Relaxed surfaces of MnCo5Al4 (P4/mmm)

Miller indices refer to the conventional cell with roughly a = 2.9 Å, c = 14.3 Å. A slab's termination, or an adsorbate's site, needn't be the most stable one. Unless it was free, the lattice is the bulk crystal's, which may come from another functional.

A (001) slab (4 Al, 5 Co and 1 Mn atoms, net moment 5.5 μB), relaxed in r2SCAN with the first 5 atoms held:
10
Lattice="2.844 0 0 0 2.844 0 0 0 27.0308" pbc="T T F"
Co 1.422 1.422 5.713
Mn 0 0 7.284
Co 1.422 1.422 8.732
Al 0 0 10.124
Co 1.422 1.422 11.576
Al 0 0 12.968
Co 1.422 1.422 14.388
Al 0 0 15.81
Co 1.422 1.422 17.28
Al 0 0 18.565

A (001) slab with F added as an adsorbate (20 Al, 25 Co, 1 F and 5 Mn atoms, net moment 30.6 μB), relaxed in r2SCAN with the first 25 atoms held:
51
Lattice="2.844 5.6879 0 -5.6879 2.844 0 0 0 27.0308" pbc="T T F"
Co -1.422 1.422 5.713
Co -4.266 4.266 5.713
Co -1.422 4.266 5.713
Co 1.422 4.266 5.713
Co -1.422 7.11 5.713
Mn 0 0 7.284
Mn -2.844 2.844 7.284
Mn 0 2.844 7.284
Mn -2.844 5.688 7.284
Mn 0 5.688 7.284
Co -1.422 1.422 8.732
Co -4.266 4.266 8.732
Co -1.422 4.266 8.732
Co 1.422 4.266 8.732
Co -1.422 7.11 8.732
Al 0 0 10.124
Al -2.844 2.844 10.124
Al 0 2.844 10.124
Al -2.844 5.688 10.124
Al 0 5.688 10.124
Co -1.422 1.422 11.576
Co -4.266 4.266 11.576
Co -1.422 4.266 11.576
Co 1.422 4.266 11.576
Co -1.422 7.11 11.576
Al 0 0 12.974
Al -2.844 2.842 12.974
Al 0.002 2.844 12.974
Al -2.846 5.688 12.974
Al 0 5.69 12.974
Co -1.417 1.423 14.394
Co -4.265 4.261 14.394
Co -1.422 4.266 14.388
Co 1.421 4.271 14.394
Co -1.427 7.109 14.394
Al 0 0 15.792
Al -2.844 2.835 15.771
Al 0.009 2.844 15.771
Al -2.853 5.688 15.771
Al 0 5.697 15.771
Co -1.422 4.266 17.216
Co -1.399 1.406 17.268
Co -4.282 4.243 17.268
Co 1.438 4.289 17.268
Co -1.445 7.126 17.268
Al -2.82 2.832 18.481
Al 0.011 2.868 18.481
Al -2.855 5.664 18.481
Al -0.024 5.699 18.481
Al 0 0 18.707
F 0 0 20.398

A (001) slab with F added as an adsorbate (20 Al, 25 Co, 1 F and 5 Mn atoms, net moment 28.8 μB), relaxed in r2SCAN with the first 25 atoms held:
51
Lattice="2.844 5.6879 0 -5.6879 2.844 0 0 0 27.0308" pbc="T T F"
Co -1.422 1.422 5.713
Co -4.266 4.266 5.713
Co -1.422 4.266 5.713
Co 1.422 4.266 5.713
Co -1.422 7.11 5.713
Mn 0 0 7.284
Mn -2.844 2.844 7.284
Mn 0 2.844 7.284
Mn -2.844 5.688 7.284
Mn 0 5.688 7.284
Co -1.422 1.422 8.732
Co -4.266 4.266 8.732
Co -1.422 4.266 8.732
Co 1.422 4.266 8.732
Co -1.422 7.11 8.732
Al 0 0 10.124
Al -2.844 2.844 10.124
Al 0 2.844 10.124
Al -2.844 5.688 10.124
Al 0 5.688 10.124
Co -1.422 1.422 11.576
Co -4.266 4.266 11.576
Co -1.422 4.266 11.576
Co 1.422 4.266 11.576
Co -1.422 7.11 11.576
Al 0 0 12.97
Al -2.843 2.842 12.974
Al -0.002 2.843 12.973
Al -2.842 5.689 12.973
Al -0.001 5.69 12.974
Co -1.419 1.424 14.395
Co -4.256 4.269 14.389
Co -1.422 4.266 14.403
Co 1.412 4.263 14.389
Co -1.426 7.108 14.395
Al 0 0 15.789
Al -2.835 2.851 15.817
Al 0.009 2.85 15.822
Al -2.854 5.682 15.822
Al -0.01 5.682 15.817
Co -1.413 1.429 17.215
Co -1.432 7.105 17.215
Co -4.242 4.234 17.291
Co 1.397 4.299 17.292
Co -1.422 4.267 17.383
Al -0.001 0 18.495
Al -2.84 2.748 18.631
Al 0.026 2.819 18.567
Al -2.871 5.714 18.567
Al -0.006 5.786 18.633
F -0.003 7.11 20.025
